Relaxed surfaces of CuInSe2 (I-42d)

Miller indices refer to the conventional cell with roughly a = 5.8 Å, c = 11.6 Å. A slab's termination, or an adsorbate's site, needn't be the most stable one. Unless it was free, the lattice is the bulk crystal's, which may come from another functional.

A (101) slab (6 Cu, 6 In and 12 Se atoms), relaxed in r2SCAN+rVV10 with the first 10 atoms held:
24
Lattice="5.735 0 0 -2.8675 6.4448 0 0 0 29.2374" pbc="T T F"
Se 1.434 5.758 11.795
Cu 2.867 3.893 12.306
Se 1.58 1.963 12.948
Cu 2.867 0.033 13.59
Se -1.434 4.613 14.101
In 0 2.617 14.874
Se 4.155 0.687 15.516
In 2.867 5.202 16.158
Se 1.434 3.207 16.931
Cu 2.867 1.342 17.442
Se 1.245 4.474 7.358
Cu 2.849 5.862 8.096
Cu 2.558 3.186 8.747
Se 1.554 0.852 8.902
In 0.142 5.188 9.576
Se 4.193 3.314 10.384
In 0.016 1.296 10.974
Se -1.279 5.85 18.11
Cu 0.123 4 18.814
Se 4.415 2.063 19.154
In 2.853 6.407 20.121
In 2.461 2.46 20.744
Se 1.152 4.626 20.877
Se 1.461 0.616 22.103

A (102) slab (12 Cu, 12 In and 24 Se atoms), relaxed in r2SCAN+rVV10:
48
Lattice="5.735 0 0 0 16.2731 0 0 0 24.7185" pbc="T T F"
Se 1.513 8.085 6.94
Se 1.31 11.944 6.918
Se 1.328 16.174 6.966
Se 1.447 4.117 7.09
Cu 2.469 10.079 7.733
Cu 2.46 6.127 7.761
In 2.435 13.971 7.797
In 2.52 1.946 7.906
In 0.152 8.215 9.066
Se 4.369 10.358 9.133
Cu 0.309 12.2 9.062
Cu 0.204 16.221 9.098
In 0.042 4.229 9.293
Se 4.549 14.206 9.275
Se 4.172 6.215 9.366
Se 4.517 1.894 9.488
Se 1.568 0.074 11.125
Se 1.663 4.057 11.341
In 2.951 10.126 11.293
Se 1.334 12.216 11.274
Cu 2.972 2.035 11.357
Cu 2.872 6.14 11.391
Se 1.416 8.042 11.395
In 3.028 14.182 11.418
In 0.16 0.096 13.301
Se 4.283 6.236 13.323
Cu 0.005 8.138 13.327
Se 4.201 2.062 13.445
In 0.084 4.152 13.426
Se 4.531 10.221 13.377
Cu 0.104 12.243 13.362
Se 4.435 14.204 13.594
Se 1.649 12.384 15.231
Se 1.681 0.072 15.444
Se 1.305 8.063 15.353
In 2.91 10.049 15.425
Se 1.502 3.92 15.586
Cu 3.072 14.33 15.62
Cu 3.177 2.078 15.656
In 3.019 6.063 15.652
In 5.388 12.332 16.812
In 5.303 0.307 16.921
Cu 5.337 4.199 16.985
Cu 5.328 8.151 16.958
Se 4.315 10.161 17.628
Se 4.177 2.334 17.8
Se 4.381 6.193 17.778
Se 4.196 14.378 17.753

A (001) slab (6 Cu, 6 In and 12 Se atoms), relaxed in r2SCAN+rVV10:
24
Lattice="5.735 0 0 0 5.735 0 0 0 31.6554" pbc="T T F"
Se 4.643 1.645 6.765
Cu 5.133 0.354 8.591
In 3.249 2.465 8.603
Se 1.246 1.412 9.894
Se 4.434 4.358 10.008
Cu 0.033 2.864 11.379
In 2.78 0.011 11.473
Se 4.303 1.62 12.869
Se 1.402 4.1 12.923
In 5.705 0.004 14.364
Cu 2.872 2.849 14.358
Se 1.595 1.434 15.828
Se 4.098 4.301 15.828
Cu 2.872 0.019 17.297
In 5.705 2.863 17.291
Se 1.402 4.503 18.732
Se 4.303 1.248 18.786
In 2.78 2.857 20.183
Cu 0.033 0.003 20.276
Se 4.434 4.244 21.648
Se 1.246 1.456 21.762
In 3.249 0.402 23.052
Cu 5.133 2.514 23.065
Se 4.643 1.223 24.891
